Relaxed structures from a DFT study of Bi on Si's site in Si (Fd-3m)

They can include metastable forms and reference structures, such as a clean host or a free molecule. Learned potentials proposed many of the starting structures, and made any amorphous part.

A periodic cell (BiSi215, net moment 1 μB), relaxed in HSE06:
216
Lattice="16.3327 0 0 0 0 16.3327 0 -16.3327 0" pbc="T T T"
Si 0.683 -15.65 0.685
Si 11.567 -15.652 0.684
Si 6.132 -15.65 0.688
Si 3.405 -12.928 0.684
Si 8.847 -12.929 0.681
Si 14.29 -12.928 0.684
Si 0.683 -10.2 0.688
Si 6.125 -10.208 0.681
Si 11.568 -10.208 0.681
Si 3.404 -7.486 0.681
Si 8.847 -7.486 0.681
Si 14.289 -7.493 0.688
Si 0.681 -4.766 0.684
Si 6.125 -4.765 0.681
Si 11.567 -4.766 0.683
Si 3.405 -2.042 0.684
Si 8.839 -2.044 0.688
Si 14.289 -2.044 0.685
Si 4.765 -14.29 2.042
Si 10.206 -14.29 2.041
Si 15.652 -14.29 2.042
Si 2.043 -11.568 2.042
Si 7.486 -11.569 2.042
Si 12.928 -11.568 2.041
Si 4.764 -8.847 2.042
Si 10.207 -8.847 2.042
Si 15.652 -8.847 2.042
Si 2.043 -6.126 2.041
Si 7.486 -6.125 2.042
Si 12.928 -6.126 2.042
Si 4.765 -3.405 2.041
Si 10.206 -3.405 2.042
Si 15.652 -3.405 2.042
Si 2.043 -0.681 2.042
Si 7.486 -0.681 2.042
Si 12.928 -0.681 2.042
Si 3.405 -15.652 3.4
Si 14.289 -15.65 3.399
Si 8.839 -15.65 3.395
Si 0.681 -12.928 3.4
Si 6.125 -12.929 3.403
Si 11.567 -12.928 3.4
Si 3.404 -10.208 3.403
Si 8.847 -10.208 3.402
Si 14.289 -10.201 3.395
Si 0.683 -7.494 3.395
Si 6.125 -7.486 3.402
Si 11.568 -7.486 3.403
Si 3.404 -4.766 3.4
Si 8.847 -4.765 3.403
Si 14.29 -4.766 3.399
Si 0.683 -2.044 3.399
Si 6.132 -2.044 3.395
Si 11.567 -2.043 3.399
Si 15.654 -11.553 4.748
Si 15.65 -6.141 4.747
Si 4.78 -0.679 4.748
Si 10.191 -0.683 4.747
Si 2.043 -14.289 4.76
Si 7.485 -14.29 4.762
Si 12.928 -14.29 4.759
Si 4.764 -11.569 4.764
Si 10.207 -11.569 4.763
Si 2.043 -8.848 4.762
Si 7.486 -8.847 4.763
Si 12.928 -8.847 4.762
Si 4.764 -6.125 4.763
Si 10.208 -6.125 4.764
Si 2.043 -3.405 4.759
Si 7.486 -3.405 4.762
Si 12.928 -3.405 4.76
Si 15.652 -0.681 4.755
Si 0.68 -15.653 6.116
Si 6.128 -15.652 6.123
Si 11.543 -15.648 6.099
Si 3.402 -12.931 6.126
Si 8.844 -12.928 6.123
Si 14.286 -12.905 6.099
Si 0.681 -10.205 6.123
Si 6.125 -10.208 6.123
Si 11.567 -10.205 6.123
Si 3.405 -7.489 6.123
Si 8.847 -7.486 6.123
Si 14.29 -7.489 6.123
Si 0.685 -4.79 6.099
Si 6.128 -4.766 6.123
Si 11.57 -4.763 6.125
Si 3.428 -2.047 6.099
Si 8.844 -2.042 6.123
Si 14.291 -2.042 6.115
Si 15.663 -14.248 7.442
Si 15.641 -3.447 7.442
Si 2.085 -0.67 7.442
Si 12.886 -0.692 7.442
Si 4.767 -14.289 7.484
Si 10.203 -14.289 7.484
Si 2.043 -11.566 7.484
Si 7.485 -11.568 7.484
Si 12.928 -11.564 7.484
Si 4.765 -8.848 7.484
Si 10.206 -8.846 7.484
Si 15.652 -8.847 7.484
Si 2.043 -6.13 7.484
Si 7.486 -6.127 7.484
Si 12.928 -6.129 7.484
Si 4.769 -3.405 7.484
Si 10.204 -3.405 7.484
Si 7.486 -0.681 7.484
Si 14.132 -15.493 8.688
Si 0.839 -2.201 8.688
Si 3.412 -15.653 8.847
Si 8.843 -15.65 8.845
Si 0.68 -12.921 8.847
Si 6.128 -12.928 8.846
Si 11.543 -12.904 8.842
Si 3.405 -10.205 8.846
Si 8.839 -10.2 8.844
Si 14.289 -10.204 8.845
Si 0.683 -7.49 8.845
Si 6.132 -7.494 8.844
Si 11.567 -7.489 8.846
Si 3.429 -4.79 8.842
Si 8.844 -4.766 8.846
Si 14.291 -4.773 8.847
Si 6.129 -2.044 8.845
Si 11.559 -2.042 8.847
Si 7.486 -14.29 10.208
Si 2.085 -14.248 10.197
Si 12.886 -14.247 10.219
Si 4.78 -11.553 10.206
Si 10.191 -11.553 10.21
Si 15.652 -11.561 10.208
Si 2.043 -8.847 10.208
Si 7.486 -8.847 10.208
Si 12.928 -8.847 10.208
Si 4.78 -6.141 10.21
Si 10.192 -6.141 10.206
Si 15.652 -6.133 10.208
Si 2.085 -3.447 10.219
Si 7.486 -3.405 10.208
Si 12.887 -3.446 10.197
Si 4.772 -0.681 10.208
Si 10.199 -0.681 10.208
Bi 15.652 -0.68 10.208
Si 6.129 -15.65 11.571
Si 11.559 -15.652 11.569
Si 3.428 -12.905 11.574
Si 8.844 -12.928 11.57
Si 14.291 -12.921 11.569
Si 0.683 -10.204 11.571
Si 6.132 -10.201 11.572
Si 11.567 -10.205 11.57
Si 3.405 -7.489 11.57
Si 8.839 -7.493 11.572
Si 14.289 -7.49 11.571
Si 0.681 -4.773 11.569
Si 6.128 -4.766 11.57
Si 11.543 -4.789 11.574
Si 3.412 -2.042 11.569
Si 8.843 -2.044 11.571
Si 0.84 -15.493 11.729
Si 14.133 -2.2 11.727
Si 4.769 -14.29 12.932
Si 10.204 -14.289 12.932
Si 2.043 -11.564 12.932
Si 7.486 -11.568 12.932
Si 12.928 -11.565 12.932
Si 4.765 -8.847 12.932
Si 10.206 -8.847 12.932
Si 15.652 -8.847 12.932
Si 2.044 -6.129 12.932
Si 7.485 -6.126 12.932
Si 12.928 -6.13 12.932
Si 4.767 -3.405 12.932
Si 10.203 -3.404 12.932
Si 7.486 -0.681 12.932
Si 15.641 -14.247 12.974
Si 15.663 -3.446 12.974
Si 2.085 -0.692 12.974
Si 12.887 -0.669 12.974
Si 8.844 -15.652 14.293
Si 14.291 -15.652 14.301
Si 3.429 -15.647 14.317
Si 0.685 -12.904 14.317
Si 6.128 -12.928 14.293
Si 11.57 -12.931 14.29
Si 3.404 -10.205 14.293
Si 8.847 -10.208 14.293
Si 14.29 -10.205 14.293
Si 0.681 -7.489 14.293
Si 6.125 -7.486 14.293
Si 11.567 -7.489 14.293
Si 3.402 -4.763 14.29
Si 8.844 -4.766 14.293
Si 14.286 -4.789 14.317
Si 0.681 -2.042 14.301
Si 6.128 -2.043 14.293
Si 11.543 -2.047 14.317
Si 2.043 -14.289 15.658
Si 7.486 -14.29 15.654
Si 12.928 -14.289 15.656
Si 4.764 -11.569 15.653
Si 10.208 -11.569 15.652
Si 15.65 -11.553 15.669
Si 2.043 -8.846 15.654
Si 7.486 -8.847 15.653
Si 12.928 -8.847 15.654
Si 4.764 -6.125 15.652
Si 10.208 -6.125 15.653
Si 15.654 -6.141 15.668
Si 2.044 -3.405 15.656
Si 7.485 -3.405 15.654
Si 12.928 -3.404 15.657
Si 4.78 -0.683 15.669
Si 10.192 -0.679 15.668
Si 15.652 -0.681 15.661

A periodic cell (BiSi215, charge +1), relaxed in HSE06:
216
Lattice="16.3327 0 0 0 0 16.3327 0 -16.3327 0" pbc="T T T"
Si 0.683 -15.655 0.676
Si 6.132 -15.656 0.674
Si 11.566 -15.653 0.678
Si 3.405 -12.93 0.678
Si 8.84 -12.927 0.674
Si 14.288 -12.928 0.676
Si 0.681 -10.205 0.678
Si 6.125 -10.206 0.681
Si 11.565 -10.204 0.677
Si 3.405 -7.486 0.681
Si 8.846 -7.485 0.68
Si 14.288 -7.479 0.674
Si 0.683 -4.771 0.674
Si 6.125 -4.765 0.68
Si 11.567 -4.764 0.681
Si 3.406 -2.045 0.677
Si 8.846 -2.044 0.681
Si 14.29 -2.045 0.678
Si 4.78 -14.289 2.026
Si 10.192 -14.294 2.026
Si 15.652 -14.291 2.029
Si 2.045 -11.566 2.038
Si 7.485 -11.567 2.04
Si 12.927 -11.566 2.034
Si 4.764 -8.846 2.041
Si 10.206 -8.846 2.04
Si 15.655 -8.831 2.026
Si 2.044 -6.126 2.04
Si 7.486 -6.125 2.041
Si 12.927 -6.124 2.04
Si 4.765 -3.404 2.04
Si 10.207 -3.404 2.041
Si 15.649 -3.419 2.026
Si 2.044 -0.684 2.034
Si 7.486 -0.683 2.04
Si 12.926 -0.684 2.038
Si 3.431 -15.659 3.375
Si 8.844 -15.653 3.4
Si 14.293 -15.65 3.389
Si 0.678 -12.932 3.389
Si 6.127 -12.93 3.4
Si 11.541 -12.923 3.375
Si 3.403 -10.207 3.402
Si 8.843 -10.204 3.399
Si 14.284 -10.18 3.375
Si 0.681 -7.483 3.4
Si 6.125 -7.486 3.401
Si 11.565 -7.483 3.399
Si 3.406 -4.767 3.399
Si 8.846 -4.764 3.401
Si 14.29 -4.767 3.4
Si 0.687 -2.07 3.375
Si 6.128 -2.046 3.399
Si 11.568 -2.043 3.402
Si 2.087 -14.279 4.719
Si 12.885 -14.304 4.719
Si 15.665 -11.524 4.719
Si 15.639 -0.726 4.719
Si 7.486 -14.291 4.761
Si 4.768 -11.566 4.76
Si 10.2 -11.566 4.761
Si 2.045 -8.843 4.76
Si 7.485 -8.845 4.761
Si 12.927 -8.839 4.761
Si 4.766 -6.126 4.761
Si 10.206 -6.124 4.761
Si 15.652 -6.125 4.761
Si 2.044 -3.411 4.761
Si 7.486 -3.405 4.761
Si 12.926 -3.407 4.761
Si 4.771 -0.684 4.761
Si 10.203 -0.684 4.761
Si 0.83 -15.802 5.976
Si 14.142 -12.781 5.976
Si 6.13 -15.655 6.122
Si 11.555 -15.65 6.127
Si 3.417 -12.932 6.127
Si 8.842 -12.928 6.122
Si 0.678 -10.194 6.127
Si 6.127 -10.205 6.124
Si 11.541 -10.18 6.118
Si 3.405 -7.483 6.124
Si 8.84 -7.479 6.122
Si 14.288 -7.481 6.122
Si 0.683 -4.769 6.122
Si 6.132 -4.771 6.122
Si 11.566 -4.767 6.124
Si 3.431 -2.07 6.118
Si 14.293 -2.056 6.127
Si 8.844 -2.045 6.124
Si 4.776 -14.291 7.486
Si 10.195 -14.291 7.486
Bi 15.652 -14.291 7.486
Si 7.486 -11.566 7.486
Si 2.087 -11.524 7.473
Si 12.885 -11.524 7.499
Si 4.78 -8.831 7.483
Si 10.192 -8.831 7.489
Si 15.652 -8.834 7.486
Si 2.044 -6.125 7.486
Si 7.486 -6.125 7.486
Si 12.927 -6.125 7.486
Si 4.78 -3.419 7.489
Si 10.191 -3.419 7.483
Si 15.652 -3.416 7.486
Si 2.086 -0.726 7.499
Si 7.486 -0.684 7.486
Si 12.885 -0.726 7.474
Si 3.417 -15.65 8.845
Si 8.841 -15.655 8.85
Si 6.13 -12.928 8.85
Si 11.555 -12.932 8.845
Si 8.844 -10.205 8.848
Si 14.293 -10.194 8.845
Si 0.683 -7.481 8.85
Si 11.566 -7.483 8.848
Si 3.405 -4.767 8.848
Si 14.288 -4.769 8.85
Si 0.678 -2.056 8.845
Si 6.127 -2.045 8.848
Si 3.431 -10.18 8.854
Si 6.132 -7.479 8.85
Si 8.84 -4.771 8.85
Si 11.54 -2.07 8.854
Si 14.142 -15.802 8.996
Si 0.83 -12.781 8.996
Si 7.486 -14.291 10.211
Si 4.772 -11.566 10.211
Si 10.203 -11.566 10.212
Si 2.044 -8.839 10.211
Si 7.486 -8.845 10.211
Si 12.926 -8.843 10.212
Si 4.766 -6.124 10.211
Si 10.206 -6.126 10.211
Si 15.652 -6.125 10.211
Si 2.045 -3.407 10.212
Si 7.485 -3.405 10.211
Si 12.927 -3.411 10.211
Si 4.768 -0.684 10.212
Si 10.2 -0.684 10.211
Si 2.086 -14.304 10.253
Si 12.885 -14.279 10.253
Si 15.639 -11.524 10.253
Si 15.664 -0.726 10.253
Si 0.678 -15.65 11.583
Si 6.127 -15.653 11.572
Si 11.54 -15.66 11.598
Si 3.431 -12.923 11.597
Si 8.844 -12.93 11.572
Si 14.293 -12.932 11.583
Si 0.687 -10.18 11.597
Si 6.128 -10.204 11.573
Si 11.568 -10.207 11.57
Si 3.406 -7.483 11.573
Si 8.846 -7.486 11.571
Si 14.29 -7.483 11.572
Si 0.681 -4.767 11.572
Si 6.125 -4.764 11.571
Si 11.565 -4.767 11.573
Si 14.284 -2.07 11.598
Si 3.403 -2.043 11.57
Si 8.843 -2.046 11.573
Si 4.78 -14.294 12.946
Si 10.191 -14.289 12.947
Si 15.652 -14.291 12.943
Si 2.044 -11.566 12.938
Si 7.486 -11.567 12.932
Si 12.926 -11.566 12.935
Si 4.765 -8.846 12.932
Si 10.207 -8.846 12.931
Si 15.649 -8.831 12.946
Si 2.044 -6.124 12.932
Si 7.486 -6.125 12.931
Si 12.927 -6.126 12.932
Si 4.764 -3.404 12.931
Si 10.206 -3.404 12.932
Si 15.655 -3.419 12.947
Si 2.045 -0.684 12.935
Si 7.485 -0.683 12.932
Si 12.927 -0.684 12.938
Si 3.405 -15.653 14.294
Si 8.84 -15.656 14.298
Si 14.288 -15.655 14.297
Si 0.683 -12.928 14.296
Si 6.132 -12.927 14.298
Si 11.566 -12.93 14.294
Si 3.406 -10.204 14.295
Si 8.846 -10.206 14.292
Si 14.29 -10.205 14.294
Si 0.683 -7.479 14.298
Si 6.125 -7.485 14.292
Si 11.567 -7.486 14.292
Si 3.404 -4.764 14.292
Si 8.846 -4.765 14.292
Si 14.288 -4.771 14.298
Si 0.681 -2.045 14.294
Si 6.125 -2.044 14.292
Si 11.565 -2.046 14.295
Si 2.044 -14.291 15.652
Si 7.486 -14.291 15.652
Si 12.927 -14.291 15.652
Si 4.766 -11.567 15.653
Si 10.206 -11.567 15.652
Si 15.652 -11.566 15.652
Si 2.044 -8.845 15.653
Si 7.486 -8.846 15.652
Si 12.927 -8.845 15.652
Si 4.765 -6.125 15.652
Si 10.207 -6.125 15.652
Si 15.652 -6.125 15.652
Si 2.044 -3.405 15.652
Si 7.486 -3.404 15.652
Si 12.927 -3.405 15.653
Si 4.766 -0.683 15.652
Si 10.206 -0.683 15.653
Si 15.652 -0.684 15.652

A periodic cell (BiSi215, charge +1), relaxed in HSE06:
216
Lattice="16.3327 0 0 0 0 16.3327 0 -16.3327 0" pbc="T T T"
Si 11.566 -15.651 0.683
Si 0.683 -15.649 0.685
Si 6.132 -15.649 0.687
Si 3.407 -12.926 0.683
Si 8.847 -12.928 0.681
Si 14.29 -12.927 0.683
Si 0.684 -10.201 0.687
Si 6.126 -10.207 0.681
Si 11.567 -10.208 0.68
Si 3.405 -7.486 0.68
Si 8.846 -7.487 0.681
Si 14.288 -7.493 0.687
Si 0.681 -4.766 0.683
Si 6.125 -4.766 0.681
Si 11.565 -4.767 0.684
Si 3.405 -2.042 0.683
Si 8.84 -2.045 0.687
Si 14.288 -2.045 0.686
Si 4.766 -14.288 2.042
Si 10.206 -14.289 2.041
Si 15.653 -14.288 2.041
Si 2.045 -11.567 2.042
Si 7.486 -11.568 2.042
Si 12.928 -11.567 2.04
Si 4.765 -8.847 2.041
Si 10.207 -8.847 2.041
Si 15.653 -8.847 2.041
Si 2.045 -6.127 2.041
Si 7.486 -6.126 2.042
Si 12.927 -6.127 2.042
Si 4.766 -3.405 2.041
Si 10.206 -3.405 2.043
Si 15.652 -3.406 2.041
Si 2.045 -0.68 2.041
Si 7.486 -0.68 2.041
Si 12.927 -0.681 2.042
Si 3.406 -15.652 3.4
Si 8.84 -15.649 3.396
Si 14.289 -15.649 3.397
Si 0.682 -12.927 3.4
Si 6.125 -12.928 3.402
Si 11.566 -12.926 3.399
Si 3.405 -10.208 3.402
Si 8.846 -10.207 3.402
Si 14.288 -10.201 3.395
Si 0.684 -7.493 3.395
Si 6.126 -7.487 3.402
Si 11.567 -7.486 3.402
Si 3.407 -4.767 3.399
Si 8.847 -4.766 3.403
Si 14.29 -4.766 3.4
Si 0.684 -2.044 3.397
Si 6.133 -2.044 3.395
Si 11.566 -2.042 3.401
Si 15.655 -11.552 4.747
Si 15.65 -6.141 4.747
Si 4.781 -0.678 4.747
Si 10.192 -0.683 4.748
Si 2.045 -14.287 4.759
Si 7.486 -14.289 4.762
Si 12.928 -14.288 4.756
Si 4.765 -11.568 4.762
Si 10.207 -11.567 4.762
Si 2.045 -8.847 4.761
Si 7.486 -8.847 4.762
Si 12.928 -8.846 4.761
Si 4.765 -6.126 4.762
Si 10.207 -6.126 4.763
Si 2.045 -3.405 4.756
Si 7.487 -3.405 4.762
Si 12.927 -3.406 4.76
Si 15.653 -0.68 4.75
Si 0.679 -15.654 6.11
Si 6.128 -15.652 6.122
Si 11.541 -15.645 6.096
Si 3.405 -12.929 6.123
Si 8.844 -12.927 6.121
Si 14.285 -12.902 6.096
Si 0.682 -10.205 6.121
Si 6.125 -10.208 6.123
Si 11.566 -10.205 6.121
Si 3.406 -7.489 6.121
Si 8.847 -7.486 6.123
Si 14.291 -7.488 6.122
Si 0.687 -4.791 6.096
Si 6.128 -4.767 6.121
Si 11.568 -4.765 6.124
Si 3.432 -2.048 6.096
Si 8.844 -2.042 6.122
Si 14.294 -2.039 6.111
Si 15.666 -14.246 7.441
Si 15.639 -3.448 7.441
Si 2.088 -0.667 7.44
Si 12.885 -0.693 7.441
Si 4.769 -14.287 7.482
Si 10.201 -14.288 7.483
Si 2.046 -11.564 7.482
Si 7.486 -11.567 7.483
Si 12.928 -11.561 7.482
Si 4.766 -8.847 7.483
Si 10.206 -8.846 7.483
Si 15.653 -8.847 7.482
Si 2.044 -6.132 7.482
Si 7.486 -6.127 7.483
Si 12.926 -6.129 7.482
Si 4.772 -3.405 7.482
Si 10.204 -3.406 7.483
Si 7.486 -0.68 7.483
Si 14.142 -15.502 8.697
Si 0.83 -2.19 8.697
Si 3.417 -15.653 8.849
Si 8.842 -15.65 8.844
Si 0.679 -12.915 8.849
Si 6.128 -12.927 8.846
Si 11.542 -12.902 8.84
Si 3.406 -10.205 8.846
Si 8.84 -10.201 8.844
Si 14.289 -10.203 8.844
Si 0.683 -7.491 8.844
Si 6.132 -7.493 8.844
Si 11.566 -7.489 8.846
Si 3.43 -4.791 8.839
Si 8.844 -4.767 8.846
Si 14.293 -4.778 8.849
Si 6.13 -2.044 8.844
Si 11.555 -2.04 8.849
Si 7.486 -14.288 10.208
Si 2.088 -14.245 10.195
Si 12.886 -14.246 10.221
Si 4.781 -11.552 10.205
Si 10.192 -11.553 10.21
Si 15.653 -11.556 10.208
Si 2.045 -8.846 10.208
Si 7.486 -8.847 10.207
Si 12.927 -8.847 10.208
Si 4.78 -6.14 10.21
Si 10.192 -6.141 10.205
Si 15.652 -6.138 10.208
Si 2.086 -3.447 10.221
Si 7.486 -3.406 10.208
Si 12.885 -3.448 10.196
Si 4.777 -0.68 10.208
Si 10.195 -0.681 10.208
Bi 15.652 -0.68 10.207
Si 11.555 -15.655 11.567
Si 6.13 -15.649 11.572
Si 3.432 -12.901 11.575
Si 8.845 -12.928 11.57
Si 14.294 -12.916 11.567
Si 0.684 -10.202 11.572
Si 6.132 -10.201 11.572
Si 11.567 -10.206 11.569
Si 3.406 -7.488 11.569
Si 8.84 -7.493 11.572
Si 14.288 -7.491 11.572
Si 0.678 -4.778 11.567
Si 6.127 -4.766 11.57
Si 11.54 -4.793 11.576
Si 3.417 -2.039 11.567
Si 8.842 -2.045 11.572
Si 0.83 -15.503 11.717
Si 14.143 -2.191 11.717
Si 4.772 -14.287 12.933
Si 10.204 -14.288 12.933
Si 2.046 -11.561 12.933
Si 7.487 -11.567 12.932
Si 12.927 -11.565 12.933
Si 4.766 -8.846 12.932
Si 10.206 -8.848 12.932
Si 15.652 -8.847 12.933
Si 2.045 -6.129 12.934
Si 7.485 -6.127 12.932
Si 12.926 -6.133 12.933
Si 4.768 -3.406 12.933
Si 10.2 -3.406 12.933
Si 7.486 -0.68 12.933
Si 15.64 -14.246 12.975
Si 15.664 -3.448 12.975
Si 2.086 -0.693 12.975
Si 12.885 -0.669 12.975
Si 8.844 -15.651 14.294
Si 14.293 -15.654 14.305
Si 3.431 -15.644 14.319
Si 0.688 -12.901 14.319
Si 6.129 -12.926 14.295
Si 11.568 -12.929 14.292
Si 3.407 -10.204 14.294
Si 8.847 -10.208 14.293
Si 14.29 -10.205 14.294
Si 0.681 -7.489 14.294
Si 6.125 -7.486 14.293
Si 11.565 -7.489 14.295
Si 3.404 -4.765 14.292
Si 8.843 -4.768 14.295
Si 14.284 -4.792 14.319
Si 0.678 -2.04 14.305
Si 6.127 -2.042 14.294
Si 11.54 -2.049 14.319
Si 2.045 -14.288 15.66
Si 7.486 -14.288 15.654
Si 12.927 -14.288 15.656
Si 4.765 -11.567 15.653
Si 10.207 -11.568 15.653
Si 15.65 -11.553 15.668
Si 2.044 -8.846 15.654
Si 7.486 -8.847 15.653
Si 12.928 -8.848 15.654
Si 4.765 -6.126 15.653
Si 10.206 -6.126 15.654
Si 15.655 -6.141 15.668
Si 2.045 -3.406 15.656
Si 7.485 -3.405 15.654
Si 12.927 -3.406 15.66
Si 4.78 -0.683 15.668
Si 10.192 -0.678 15.668
Si 15.652 -0.681 15.665
